Relaxed point defects in Sr2FeC2N2 (Ibam)

Each is one defect in a periodic cell, named by the atoms that it adds and removes. Nearby atoms may have rearranged, and its site needn't be the most stable one. Unless it was free, the lattice is the bulk crystal's, which may come from another functional.

One interstitial Fe atom (C20Fe11N20Sr20, charge -2), relaxed in r2SCAN:
71
Lattice="-3.7812 -5.1891 -7.6394 -3.7812 5.1891 -7.6394 7.5624 0 -10.1858" pbc="T T T"
Fe -0.018 0.081 -24.178
C 1.165 -0.697 -22.897
Fe 0.019 0.116 -21.624
C -1.196 -0.668 -20.343
C 1.216 0.82 -20.316
N 2.44 1.297 -20.336
Fe -0.004 0.066 -19.084
Sr 1.153 -3.576 -17.795
Sr -2.599 -1.581 -17.814
N 2.386 -1.197 -17.818
C 1.164 -0.703 -17.8
C -1.262 0.74 -17.803
N -2.49 1.185 -17.843
Sr 2.547 1.59 -17.781
C 2.567 4.501 -17.82
Fe -0.078 0.012 -16.533
C 2.617 -4.284 -15.254
N 1.38 -3.843 -15.259
N -2.405 -1.367 -15.256
Sr 2.488 -1.407 -15.266
C -1.176 -0.86 -15.256
C 1.159 1.018 -15.255
N 2.497 1.211 -15.254
Sr -2.774 1.303 -15.262
Sr 4.999 1.526 -15.256
Fe -0.334 2.124 -15.292
Sr 1.576 3.749 -15.263
Fe -0.083 0.007 -13.98
N -1.371 -3.973 -12.724
Sr 1.166 -3.58 -12.728
Sr -2.619 -1.603 -12.706
Sr 4.928 -1.53 -12.73
N -5.192 -1.23 -12.727
N 2.387 -1.208 -12.724
C 1.163 -0.728 -12.717
C -1.276 0.705 -12.692
N -2.502 1.161 -12.678
N 5.137 1.285 -12.692
Sr -4.985 1.593 -12.69
Sr 2.525 1.567 -12.732
Sr -1.177 3.576 -12.723
N 1.387 3.999 -12.708
Fe -0.031 -0.018 -11.432
Sr -1.227 -3.642 -10.183
Sr 2.584 -1.589 -10.16
Sr -5.009 -1.51 -10.169
N -2.444 -1.267 -10.151
N 5.139 -1.176 -10.198
C -1.222 -0.786 -10.165
C 1.177 0.715 -10.186
N 2.391 1.223 -10.163
Sr -2.568 1.528 -10.156
N -1.389 3.918 -10.15
C -2.602 4.422 -10.172
Fe 0.007 -0.08 -8.887
C -2.643 -4.409 -7.652
N -1.454 -3.882 -7.63
N 2.335 -1.58 -7.629
Sr -2.637 -1.533 -7.607
C 1.191 -0.911 -7.627
C -1.164 0.715 -7.619
N -2.368 1.254 -7.614
Sr 2.544 1.47 -7.623
Sr -1.24 3.626 -7.614
Fe 0.022 -0.076 -6.36
N -2.427 -1.229 -5.07
C -1.204 -0.756 -5.081
C 1.203 0.695 -5.075
Fe -0.009 -0.002 -3.8
C -1.217 0.776 -2.559
Fe -0.018 0.02 -1.276

One interstitial Fe atom (C20Fe11N20Sr20, charge -4), loosely relaxed in r2SCAN:
71
Lattice="-3.7812 -5.1891 -7.6394 -3.7812 5.1891 -7.6394 7.5624 0 -10.1858" pbc="T T T"
Fe -0.021 0.032 -24.184
C 1.194 -0.702 -22.911
Fe 0.018 0.076 -21.633
C -1.196 -0.675 -20.353
C 1.228 0.783 -20.356
N 2.456 1.267 -20.35
Fe 0.008 0.054 -19.093
N -2.503 1.197 -17.891
Sr 1.171 -3.595 -17.814
Sr -2.6 -1.594 -17.817
N 2.41 -1.221 -17.846
C 1.18 -0.731 -17.788
C -1.273 0.739 -17.823
Sr 2.588 1.553 -17.799
C 2.549 4.455 -17.796
Fe -0.063 0.023 -16.592
Sr -2.801 1.327 -15.353
C 2.592 -4.356 -15.263
N 1.361 -3.888 -15.282
Sr 2.45 -1.42 -15.26
N -2.453 -1.317 -15.303
C -1.194 -0.869 -15.264
C 1.083 0.95 -15.253
N 2.425 1.225 -15.278
Sr 4.957 1.538 -15.254
Sr 1.462 3.707 -15.226
Fe -0.435 1.969 -14.749
Fe -0.038 -0.192 -13.989
C -1.138 1.018 -13.042
Sr 1.169 -3.579 -12.752
N -2.443 1.265 -12.756
N -1.42 -3.888 -12.718
Sr 4.924 -1.563 -12.72
Sr -2.505 -1.418 -12.727
N 2.447 -1.294 -12.667
N -5.151 -1.218 -12.733
C 1.204 -0.83 -12.704
N 5.088 1.277 -12.707
Sr 2.44 1.534 -12.727
Sr -4.965 1.583 -12.713
N 1.37 4.038 -12.671
Sr -1.26 3.713 -12.643
Fe 0.061 -0.01 -11.437
Sr -1.248 -3.601 -10.206
Sr -4.976 -1.532 -10.197
N 5.129 -1.251 -10.176
N -2.418 -1.239 -10.163
C -1.18 -0.751 -10.182
C 1.23 0.722 -10.214
Sr -2.542 1.524 -10.199
C -2.622 4.449 -10.157
Sr 2.588 -1.617 -10.092
N 2.454 1.222 -10.146
N -1.399 3.959 -10.105
Fe 0.038 -0.07 -8.884
N -1.472 -3.883 -7.654
C -2.661 -4.418 -7.634
Sr -2.621 -1.509 -7.607
C 1.241 -0.91 -7.603
C -1.148 0.722 -7.633
N -2.372 1.243 -7.621
Sr 2.542 1.514 -7.61
Sr -1.241 3.611 -7.597
N 2.38 -1.602 -7.54
Fe 0.005 -0.056 -6.35
N -2.434 -1.229 -5.061
C -1.211 -0.741 -5.088
C 1.153 0.777 -5.063
Fe -0.03 0.031 -3.786
C -1.26 0.77 -2.55
Fe -0.054 0.017 -1.264

One interstitial Fe atom (C20Fe11N20Sr20, charge +3, atomic moments summing to 3.4 μB), loosely relaxed in r2SCAN:
71
Lattice="-3.7812 -5.1891 -7.6394 -3.7812 5.1891 -7.6394 7.5624 0 -10.1858" pbc="T T T"
Fe -0.03 0.048 -24.176
C 1.167 -0.708 -22.901
Fe 0.019 0.116 -21.636
C -1.175 -0.678 -20.378
C 1.21 0.808 -20.342
N 2.418 1.28 -20.322
Fe -0.014 0.065 -19.089
C -1.27 0.762 -17.851
Sr 1.191 -3.592 -17.817
Sr -2.609 -1.579 -17.819
N 2.38 -1.183 -17.815
C 1.192 -0.677 -17.832
N -2.479 1.202 -17.835
Sr 2.649 1.6 -17.802
C 2.56 4.456 -17.82
Fe -0.032 0.097 -16.547
C 2.621 -4.285 -15.261
N 1.398 -3.829 -15.269
Sr 2.614 -1.469 -15.279
N -2.386 -1.267 -15.271
C -1.197 -0.75 -15.287
C 1.295 0.914 -15.288
N 2.559 1.21 -15.27
Sr -2.922 1.416 -15.294
Sr 1.552 3.792 -15.275
Fe -0.349 1.936 -15.143
Fe -0.028 0.047 -13.968
N -1.378 -3.957 -12.744
Sr 1.157 -3.587 -12.727
Sr -2.629 -1.586 -12.72
Sr 4.967 -1.535 -12.723
N -5.197 -1.222 -12.725
N 2.389 -1.195 -12.719
C -1.262 0.746 -12.664
N -2.461 1.2 -12.712
N 5.181 1.291 -12.729
Sr -4.996 1.585 -12.682
Sr 2.621 1.607 -12.725
Sr -1.145 3.634 -12.678
N 1.416 3.989 -12.716
C 1.215 -0.689 -12.647
Fe -0.013 0.016 -11.424
Sr -1.256 -3.639 -10.211
Sr 2.622 -1.587 -10.162
Sr -4.987 -1.516 -10.174
N -2.393 -1.237 -10.177
N 5.137 -1.223 -10.169
C 1.214 0.713 -10.153
N 2.405 1.234 -10.178
Sr -2.581 1.547 -10.168
N -1.393 3.925 -10.156
C -2.596 4.42 -10.158
C -1.183 -0.773 -10.149
Fe 0.081 -0.129 -8.886
C -2.696 -4.42 -7.663
N -1.518 -3.892 -7.626
N 2.4 -1.634 -7.594
Sr -2.618 -1.533 -7.626
C 1.252 -0.958 -7.631
C -1.092 0.685 -7.621
N -2.269 1.232 -7.64
Sr 2.565 1.507 -7.633
Sr -1.251 3.645 -7.627
Fe 0.082 -0.118 -6.367
N -2.379 -1.232 -5.086
C -1.162 -0.784 -5.09
C 1.207 0.714 -5.081
Sr -2.494 1.534 -5.091
Fe 0.009 -0.016 -3.81
C -1.197 0.763 -2.551
Fe -0.036 -0.02 -1.279

One interstitial Fe atom (C20Fe11N20Sr20, charge +1, atomic moments summing to 3.1 μB), loosely relaxed in r2SCAN:
71
Lattice="-3.7812 -5.1891 -7.6394 -3.7812 5.1891 -7.6394 7.5624 0 -10.1858" pbc="T T T"
Fe -0.019 0.047 -24.179
C 1.177 -0.716 -22.907
Fe 0.025 0.091 -21.639
C -1.169 -0.688 -20.363
C 1.209 0.802 -20.341
N 2.42 1.286 -20.331
Fe -0.001 0.054 -19.091
Sr 1.186 -3.595 -17.805
Sr -2.6 -1.569 -17.817
N 2.397 -1.203 -17.822
C 1.19 -0.71 -17.813
C -1.243 0.762 -17.846
N -2.459 1.214 -17.82
Sr 2.625 1.579 -17.8
C 2.569 4.459 -17.816
Fe -0.026 0.056 -16.566
C 2.625 -4.306 -15.263
N 1.395 -3.85 -15.259
Sr 2.563 -1.461 -15.268
N -2.389 -1.259 -15.263
C -1.185 -0.746 -15.264
C 1.268 0.912 -15.258
N 2.547 1.216 -15.26
Sr -2.904 1.42 -15.259
Sr 5.045 1.537 -15.263
Fe -0.329 1.97 -15.271
Sr 1.54 3.774 -15.259
Fe -0.029 0.059 -13.955
N -1.367 -3.95 -12.74
Sr 1.175 -3.59 -12.724
Sr -2.616 -1.576 -12.713
Sr 4.955 -1.532 -12.723
N -5.18 -1.227 -12.732
N 2.394 -1.209 -12.721
C 1.187 -0.721 -12.718
C -1.241 0.744 -12.667
N -2.452 1.21 -12.689
N 5.176 1.286 -12.713
Sr -4.988 1.582 -12.681
Sr 2.6 1.573 -12.715
Sr -1.151 3.622 -12.709
N 1.417 3.976 -12.713
Fe -0.009 0.008 -11.421
Sr -1.239 -3.639 -10.213
Sr 2.601 -1.558 -10.183
Sr -4.975 -1.519 -10.176
N -2.396 -1.256 -10.171
N 5.145 -1.225 -10.172
C -1.185 -0.773 -10.159
C 1.205 0.726 -10.155
N 2.405 1.245 -10.17
Sr -2.582 1.542 -10.16
N -1.384 3.93 -10.167
C -2.596 4.423 -10.165
Fe 0.056 -0.093 -8.887
C -2.676 -4.422 -7.661
N -1.493 -3.889 -7.631
N 2.381 -1.584 -7.627
Sr -2.619 -1.53 -7.621
C 1.216 -0.928 -7.624
C -1.114 0.704 -7.622
N -2.305 1.24 -7.621
Sr 2.573 1.515 -7.632
Sr -1.229 3.641 -7.625
Fe 0.064 -0.093 -6.358
N -2.386 -1.24 -5.079
C -1.172 -0.769 -5.08
C 1.213 0.717 -5.086
Fe 0.011 -0.005 -3.812
C -1.189 0.764 -2.552
Fe -0.024 -0.018 -1.276

One interstitial Fe atom (C20Fe11N20Sr20, charge -1, atomic moments summing to 1.2 μB), relaxed in r2SCAN:
71
Lattice="-3.7812 -5.1891 -7.6394 -3.7812 5.1891 -7.6394 7.5624 0 -10.1858" pbc="T T T"
Fe -0.014 0.069 -24.178
C 1.174 -0.7 -22.9
Fe 0.021 0.108 -21.627
C -1.182 -0.679 -20.355
C 1.206 0.816 -20.322
N 2.421 1.302 -20.332
Fe -0.01 0.062 -19.085
Sr 1.162 -3.589 -17.804
Sr -2.611 -1.59 -17.818
N 2.378 -1.206 -17.823
C 1.162 -0.714 -17.8
C -1.263 0.737 -17.807
N -2.482 1.199 -17.832
Sr 2.565 1.569 -17.785
C 2.568 4.479 -17.813
Fe -0.065 0.013 -16.547
C 2.627 -4.287 -15.257
N 1.394 -3.841 -15.254
Sr 2.511 -1.415 -15.262
N -2.444 -1.327 -15.282
N 2.499 1.221 -15.272
Sr -2.841 1.341 -15.274
Sr 4.979 1.534 -15.254
Fe -0.343 2.082 -15.253
Sr 1.579 3.762 -15.266
C -1.222 -0.826 -15.24
C 1.181 0.938 -15.226
Fe -0.061 -0.004 -13.985
N -1.375 -3.971 -12.722
Sr 1.165 -3.585 -12.72
Sr -2.591 -1.587 -12.697
Sr 4.929 -1.53 -12.726
N -5.185 -1.226 -12.725
N 2.391 -1.218 -12.724
C 1.172 -0.734 -12.717
C -1.265 0.705 -12.698
N -2.478 1.192 -12.698
N 5.146 1.28 -12.706
Sr 2.508 1.549 -12.715
Sr -4.982 1.596 -12.693
Sr -1.168 3.599 -12.708
N 1.401 3.99 -12.709
Fe -0.032 -0.018 -11.42
Sr -1.245 -3.628 -10.195
Sr 2.59 -1.574 -10.171
Sr -5.001 -1.515 -10.172
N 5.143 -1.205 -10.182
C -1.239 -0.786 -10.185
C 1.201 0.727 -10.192
Sr -2.576 1.536 -10.161
N -1.399 3.929 -10.166
C -2.609 4.43 -10.167
N -2.465 -1.254 -10.126
N 2.423 1.214 -10.136
Fe 0.016 -0.075 -8.893
C -2.661 -4.411 -7.662
N -1.475 -3.881 -7.63
Sr -2.641 -1.532 -7.606
N 2.338 -1.548 -7.623
C 1.174 -0.902 -7.627
C -1.155 0.711 -7.628
N -2.352 1.248 -7.611
Sr 2.558 1.503 -7.618
Sr -1.246 3.625 -7.623
Fe 0.026 -0.073 -6.353
N -2.421 -1.232 -5.07
C -1.204 -0.759 -5.077
C 1.199 0.707 -5.082
Fe -0.013 -0.004 -3.809
C -1.213 0.766 -2.549
Fe -0.026 0.003 -1.274

One interstitial C atom (C21Fe10N20Sr20, charge +2), loosely relaxed in r2SCAN:
71
Lattice="-3.7812 -5.1891 -7.6394 -3.7812 5.1891 -7.6394 7.5624 0 -10.1858" pbc="T T T"
Fe -0.081 -0.02 -24.144
C 1.182 -0.76 -22.871
Fe -0.002 -0.038 -21.609
C 1.225 0.691 -20.354
N 2.429 1.187 -20.375
C -1.194 -0.785 -20.331
Fe 0.018 -0.044 -19.091
N 2.435 -1.21 -17.853
Sr 1.188 -3.601 -17.825
Sr -2.574 -1.571 -17.807
C 1.212 -0.766 -17.824
C -1.157 0.711 -17.814
N -2.36 1.216 -17.827
Sr 2.636 1.459 -17.83
N 1.372 3.841 -17.82
C 2.576 4.262 -17.832
Fe 0.036 -0.056 -16.54
N 1.375 -4.012 -15.289
Sr 2.636 -1.618 -15.311
N -2.347 -1.314 -15.27
C -1.143 -0.818 -15.268
C 1.227 0.687 -15.273
N -4.772 1.123 -15.254
N 2.43 1.197 -15.281
Sr -2.361 1.531 -15.274
Sr 4.96 1.552 -15.277
Sr 1.167 3.544 -15.267
C 2.538 -4.539 -15.157
Fe 0.038 -0.049 -13.999
N 2.418 -1.314 -12.751
N -5.18 -1.227 -12.759
N -1.368 -3.943 -12.709
Sr 1.196 -3.661 -12.729
Sr 4.943 -1.653 -12.74
Sr -2.557 -1.549 -12.736
C 1.217 -0.803 -12.725
C -1.138 0.736 -12.732
N 5.122 1.187 -12.721
N -2.339 1.251 -12.709
Sr -4.873 1.549 -12.709
Sr 2.575 1.51 -12.731
Sr -1.18 3.643 -12.697
N 1.385 3.911 -12.719
Fe 0.042 -0.023 -11.46
Sr -1.126 -3.621 -10.175
Sr -4.907 -1.62 -10.18
Sr 2.569 -1.575 -10.189
N -2.351 -1.27 -10.191
C -1.147 -0.755 -10.19
C 1.228 0.744 -10.199
N 2.434 1.242 -10.191
Sr -2.555 1.539 -10.168
C -2.627 4.448 -10.227
N -1.427 3.978 -10.138
Fe 0.03 0.02 -8.919
C -3.545 -3.876 -7.653
C -2.243 -4.133 -7.604
Sr -2.522 -1.409 -7.648
N 2.416 -1.244 -7.626
C 1.207 -0.752 -7.644
C -1.128 0.798 -7.649
N -2.345 1.291 -7.623
Sr 2.604 1.523 -7.637
Sr -1.126 3.626 -7.634
Fe 0.026 0.015 -6.376
N -2.357 -1.302 -5.099
C -1.173 -0.764 -5.131
C 1.209 0.758 -5.095
Fe -0.014 0 -3.856
C -1.272 0.666 -2.666
Fe -0.111 -0.008 -1.33

One interstitial C atom (C21Fe10N20Sr20, charge -2), loosely relaxed in r2SCAN:
71
Lattice="-3.7812 -5.1891 -7.6394 -3.7812 5.1891 -7.6394 7.5624 0 -10.1858" pbc="T T T"
Fe 0.029 -0.036 -24.206
C 1.238 -0.759 -22.924
Fe 0.039 -0.024 -21.654
C -1.186 -0.713 -20.373
C 1.217 0.76 -20.392
N 2.425 1.274 -20.382
Fe 0.016 0.046 -19.118
N 2.45 -1.22 -17.885
C 1.256 -0.681 -17.854
N -2.436 1.266 -17.904
Sr -2.568 -1.517 -17.819
C -1.209 0.803 -17.814
Sr 2.622 1.586 -17.82
C 2.586 4.447 -17.827
Sr 1.172 -3.575 -17.748
Fe 0.068 0.077 -16.622
C 2.577 -4.56 -15.286
N 1.338 -4.214 -15.287
Sr 2.525 -1.568 -15.279
C 0.052 -1.513 -15.275
N -2.51 -1.205 -15.286
C -1.185 -0.883 -15.287
C 1.277 0.755 -15.283
N -5.156 1.274 -15.286
N 2.489 1.254 -15.277
Sr -2.496 1.432 -15.291
Sr 5.011 1.555 -15.265
Sr 1.154 3.548 -15.28
Fe 0.071 0.081 -13.943
Sr 1.155 -3.565 -12.823
Sr -2.55 -1.523 -12.752
N -5.108 -1.255 -12.752
C -1.208 0.808 -12.765
N -1.388 -3.928 -12.729
Sr 4.97 -1.546 -12.737
N 2.452 -1.212 -12.686
C 1.258 -0.677 -12.714
N -2.439 1.264 -12.688
N 5.175 1.272 -12.691
Sr -4.947 1.554 -12.743
Sr 2.63 1.6 -12.726
Sr -1.178 3.628 -12.729
N 1.392 3.96 -12.737
Fe 0.01 0.035 -11.445
Sr -1.169 -3.619 -10.187
Sr 2.587 -1.563 -10.17
Sr -4.946 -1.543 -10.214
N -2.389 -1.245 -10.185
N 5.159 -1.244 -10.186
C -1.18 -0.733 -10.192
C 1.196 0.757 -10.175
N 2.401 1.276 -10.184
Sr -2.584 1.563 -10.176
N -1.37 3.947 -10.194
C -2.581 4.449 -10.181
Fe 0.005 -0.011 -8.894
C -2.574 -4.438 -7.636
Sr -2.591 -1.549 -7.63
N 2.381 -1.32 -7.631
C 1.175 -0.811 -7.634
C -1.181 0.745 -7.633
N -2.39 1.254 -7.622
Sr 2.525 1.485 -7.646
Sr -1.178 3.647 -7.645
Fe 0.003 -0.022 -6.363
N -2.382 -1.272 -5.086
C -1.18 -0.759 -5.083
C 1.187 0.746 -5.09
Fe 0.003 0.007 -3.814
C -1.183 0.757 -2.529
Fe 0.009 0.002 -1.271

One interstitial C atom (C21Fe10N20Sr20, charge -4), relaxed in r2SCAN:
71
Lattice="-3.7812 -5.1891 -7.6394 -3.7812 5.1891 -7.6394 7.5624 0 -10.1858" pbc="T T T"
Fe 0.075 0.094 -24.168
C 1.256 -0.67 -22.898
Fe 0.061 0.051 -21.617
C -1.138 -0.74 -20.354
N 2.45 1.321 -20.364
C 1.249 0.788 -20.347
Fe 0.066 -0.002 -19.087
Sr 1.179 -3.608 -17.773
Sr -2.558 -1.593 -17.8
N 2.495 -1.256 -17.837
C 1.276 -0.776 -17.824
C -1.133 0.712 -17.808
N -2.335 1.255 -17.818
Sr 2.519 1.57 -17.819
C 2.655 4.521 -17.806
Fe 0.049 -0.104 -16.553
C 2.632 -4.385 -15.255
N 1.419 -3.9 -15.254
Sr 2.66 -1.567 -15.294
N -2.347 -1.363 -15.275
C -1.127 -0.876 -15.275
C 1.225 0.657 -15.27
N 2.437 1.172 -15.268
N -5.051 1.292 -15.262
Sr -2.431 1.4 -15.271
Sr 4.975 1.617 -15.275
C -0.806 3.57 -15.257
Sr 1.55 3.609 -15.251
Fe 0.044 -0.099 -14.009
N -1.297 -3.942 -12.67
Sr 1.21 -3.633 -12.743
Sr -2.563 -1.586 -12.746
Sr 5.016 -1.502 -12.701
N 2.48 -1.269 -12.73
N -5.096 -1.176 -12.719
C 1.248 -0.789 -12.702
C -1.155 0.717 -12.745
N -2.352 1.272 -12.735
N 5.169 1.285 -12.688
Sr 2.601 1.511 -12.708
Sr -4.909 1.623 -12.733
Sr -1.181 3.678 -12.715
N 1.441 3.932 -12.683
Fe 0.033 -0.01 -11.494
Sr -1.118 -3.557 -10.158
Sr -4.933 -1.54 -10.164
Sr 2.598 -1.516 -10.157
N -2.463 -1.216 -10.245
N 5.231 -1.187 -10.182
C -1.27 -0.661 -10.184
C 1.211 0.804 -10.158
N 2.468 1.246 -10.209
Sr -2.579 1.65 -10.162
C -2.522 4.524 -10.17
N -1.304 4.03 -10.148
Fe -0.186 0.27 -9.028
C -2.497 -4.369 -7.622
Sr -2.381 -1.436 -7.631
N 1.728 -1.269 -7.614
C 0.55 -0.797 -7.623
C -1.378 0.912 -7.619
Sr 2.448 1.287 -7.624
N -2.601 1.436 -7.622
Sr -1.158 3.644 -7.62
Fe -0.179 0.293 -6.225
C -1.252 -0.652 -5.061
C 1.228 0.821 -5.104
N -2.441 -1.224 -5.016
Fe 0.023 0.047 -3.755
C -1.167 0.799 -2.516
Fe 0.062 0.092 -1.238

One interstitial C atom (C21Fe10N20Sr20, charge +1, atomic moments summing to 1.3 μB), loosely relaxed in r2SCAN:
71
Lattice="-3.7812 -5.1891 -7.6394 -3.7812 5.1891 -7.6394 7.5624 0 -10.1858" pbc="T T T"
Fe -0.089 -0.056 -24.113
C 1.204 -0.757 -22.837
Fe 0.006 -0.062 -21.577
C -1.199 -0.795 -20.322
C 1.225 0.684 -20.346
N 2.436 1.175 -20.348
Fe 0.016 -0.048 -19.068
C 2.579 4.258 -17.851
Sr 1.223 -3.641 -17.827
Sr -2.582 -1.581 -17.801
N 2.431 -1.225 -17.837
C 1.209 -0.777 -17.809
C -1.168 0.71 -17.804
N -2.37 1.223 -17.815
Sr 2.623 1.479 -17.813
N 1.355 3.857 -17.815
Fe 0.03 -0.053 -16.528
N 1.388 -4.003 -15.272
Sr 2.641 -1.623 -15.302
N -2.366 -1.306 -15.263
C -1.159 -0.811 -15.263
C 1.224 0.691 -15.267
N 2.429 1.199 -15.271
Sr -2.364 1.549 -15.268
Sr 4.961 1.557 -15.288
Sr 1.176 3.547 -15.256
N -4.75 1.176 -15.246
C 2.555 -4.539 -15.127
Fe 0.032 -0.052 -13.995
N -1.359 -3.945 -12.733
Sr 1.198 -3.662 -12.713
Sr 4.943 -1.656 -12.746
Sr -2.556 -1.557 -12.734
N 2.423 -1.312 -12.747
N -5.155 -1.232 -12.74
C 1.223 -0.797 -12.725
C -1.144 0.738 -12.73
N 5.127 1.19 -12.744
N -2.346 1.25 -12.707
Sr -4.907 1.544 -12.698
Sr 2.586 1.517 -12.726
Sr -1.181 3.642 -12.712
N 1.373 3.907 -12.697
Fe 0.044 -0.02 -11.464
C -2.613 4.442 -10.261
Sr -1.154 -3.631 -10.175
Sr -4.9 -1.627 -10.169
Sr 2.573 -1.571 -10.192
N -2.351 -1.27 -10.191
C -1.149 -0.749 -10.192
C 1.235 0.744 -10.204
N 2.444 1.238 -10.196
Sr -2.576 1.545 -10.169
N -1.409 3.965 -10.152
Fe 0.029 0.03 -8.929
C -3.525 -3.918 -7.681
C 1.214 -0.74 -7.66
C -1.138 0.808 -7.661
C -2.223 -4.074 -7.605
Sr -2.543 -1.402 -7.649
N 2.425 -1.235 -7.639
N -2.356 1.305 -7.635
Sr 2.615 1.535 -7.645
Sr -1.151 3.65 -7.627
Fe 0.026 0.019 -6.405
N -2.366 -1.296 -5.115
C -1.177 -0.76 -5.145
C 1.209 0.759 -5.111
Fe -0.003 -0.01 -3.894
C -1.266 0.656 -2.693
Fe -0.136 -0.065 -1.39

One interstitial C atom (C21Fe10N20Sr20, charge -1, atomic moments summing to 1 μB), loosely relaxed in r2SCAN:
71
Lattice="-3.7812 -5.1891 -7.6394 -3.7812 5.1891 -7.6394 7.5624 0 -10.1858" pbc="T T T"
Fe 0.031 -0.027 -24.194
C 1.241 -0.76 -22.918
Fe 0.044 -0.018 -21.647
C -1.178 -0.712 -20.371
C 1.223 0.761 -20.39
N 2.43 1.27 -20.377
Fe 0.025 0.041 -19.104
N 2.45 -1.21 -17.859
N -2.411 1.256 -17.875
Sr 1.172 -3.582 -17.754
Sr -2.58 -1.534 -17.814
C 1.258 -0.678 -17.847
C -1.195 0.778 -17.834
Sr 2.644 1.604 -17.828
C 2.594 4.456 -17.822
Fe 0.075 0.073 -16.571
C 2.592 -4.535 -15.278
N 1.356 -4.176 -15.278
Sr 2.518 -1.581 -15.279
C -0.005 -1.531 -15.265
N -2.545 -1.174 -15.289
C -1.227 -0.888 -15.294
C 1.276 0.834 -15.28
N -5.171 1.279 -15.285
N 2.486 1.313 -15.279
Sr -2.559 1.461 -15.291
Sr 5.023 1.561 -15.27
Sr 1.162 3.601 -15.28
Fe 0.086 0.075 -13.988
Sr 1.153 -3.575 -12.812
Sr -2.559 -1.546 -12.764
N -1.388 -3.941 -12.726
Sr 4.979 -1.547 -12.728
N -5.106 -1.256 -12.741
N 2.455 -1.207 -12.708
C 1.262 -0.681 -12.716
C -1.188 0.775 -12.743
N -2.407 1.253 -12.714
N 5.177 1.277 -12.697
Sr -4.95 1.552 -12.742
Sr 2.643 1.611 -12.725
Sr -1.171 3.627 -12.741
N 1.4 3.965 -12.729
Fe 0.018 0.019 -11.455
Sr -1.18 -3.63 -10.184
Sr 2.605 -1.565 -10.179
Sr -4.947 -1.546 -10.198
N -2.389 -1.254 -10.197
N 5.168 -1.235 -10.184
C -1.18 -0.75 -10.2
C 1.198 0.751 -10.177
N 2.4 1.272 -10.19
Sr -2.574 1.554 -10.18
N -1.373 3.937 -10.203
C -2.584 4.438 -10.184
Fe 0.005 -0.024 -8.91
C -2.588 -4.433 -7.638
Sr -2.588 -1.551 -7.635
N 2.377 -1.32 -7.641
C 1.168 -0.821 -7.638
C -1.17 0.734 -7.636
N -2.375 1.247 -7.629
Sr 2.517 1.46 -7.644
Sr -1.206 3.649 -7.646
Fe 0.003 -0.038 -6.359
N -2.396 -1.272 -5.085
C -1.192 -0.767 -5.081
C 1.188 0.734 -5.089
Fe -0.002 -0.002 -3.816
C -1.183 0.759 -2.535
Fe 0.009 0.003 -1.278

One interstitial C atom (C21Fe10N20Sr20, charge -3, atomic moments summing to 0.9 μB), loosely relaxed in r2SCAN:
71
Lattice="-3.7812 -5.1891 -7.6394 -3.7812 5.1891 -7.6394 7.5624 0 -10.1858" pbc="T T T"
Fe 0.075 0.112 -24.181
C 1.249 -0.66 -22.903
Fe 0.061 0.066 -21.611
C -1.135 -0.746 -20.358
N 2.458 1.326 -20.352
C 1.253 0.804 -20.349
Fe 0.064 0.003 -19.084
Sr 1.19 -3.612 -17.777
Sr -2.57 -1.584 -17.787
N 2.48 -1.258 -17.833
C 1.261 -0.779 -17.821
C -1.133 0.712 -17.804
N -2.333 1.255 -17.814
Sr 2.514 1.57 -17.815
C 2.653 4.523 -17.808
Fe 0.039 -0.11 -16.544
C 2.632 -4.373 -15.256
N 1.417 -3.894 -15.251
Sr 2.652 -1.574 -15.282
N -2.367 -1.352 -15.268
C -1.147 -0.868 -15.268
C 1.217 0.648 -15.26
N 2.431 1.152 -15.258
N -5.051 1.316 -15.284
Sr -2.442 1.427 -15.272
Sr 4.965 1.617 -15.267
C -0.716 3.534 -15.26
Sr 1.642 3.603 -15.257
Fe 0.029 -0.102 -13.997
N -1.316 -3.963 -12.691
Sr 1.22 -3.644 -12.733
Sr -2.585 -1.585 -12.742
Sr 5.009 -1.505 -12.717
N 2.461 -1.27 -12.72
N -5.109 -1.183 -12.721
C 1.232 -0.795 -12.696
C -1.167 0.715 -12.74
N -2.358 1.276 -12.732
N 5.161 1.284 -12.694
Sr 2.588 1.502 -12.7
Sr -4.925 1.62 -12.737
Sr -1.154 3.67 -12.713
N 1.445 3.927 -12.671
Fe 0.016 -0.014 -11.473
Sr -1.116 -3.559 -10.169
Sr -4.957 -1.533 -10.173
Sr 2.627 -1.529 -10.164
N -2.475 -1.213 -10.229
N 5.231 -1.183 -10.201
C -1.278 -0.675 -10.181
C 1.195 0.784 -10.163
N 2.448 1.224 -10.186
Sr -2.595 1.651 -10.17
N -1.321 4.022 -10.16
C -2.536 4.524 -10.173
Fe -0.183 0.229 -8.98
C -2.498 -4.343 -7.626
Sr -2.465 -1.463 -7.635
N 1.852 -1.235 -7.619
C 0.669 -0.789 -7.623
C -1.374 0.928 -7.627
Sr 2.499 1.339 -7.621
N -2.591 1.438 -7.622
Sr -1.18 3.681 -7.619
Fe -0.169 0.25 -6.274
C -1.249 -0.662 -5.063
C 1.212 0.808 -5.092
N -2.441 -1.217 -5.037
Fe 0.013 0.052 -3.775
C -1.177 0.803 -2.521
Fe 0.06 0.105 -1.25
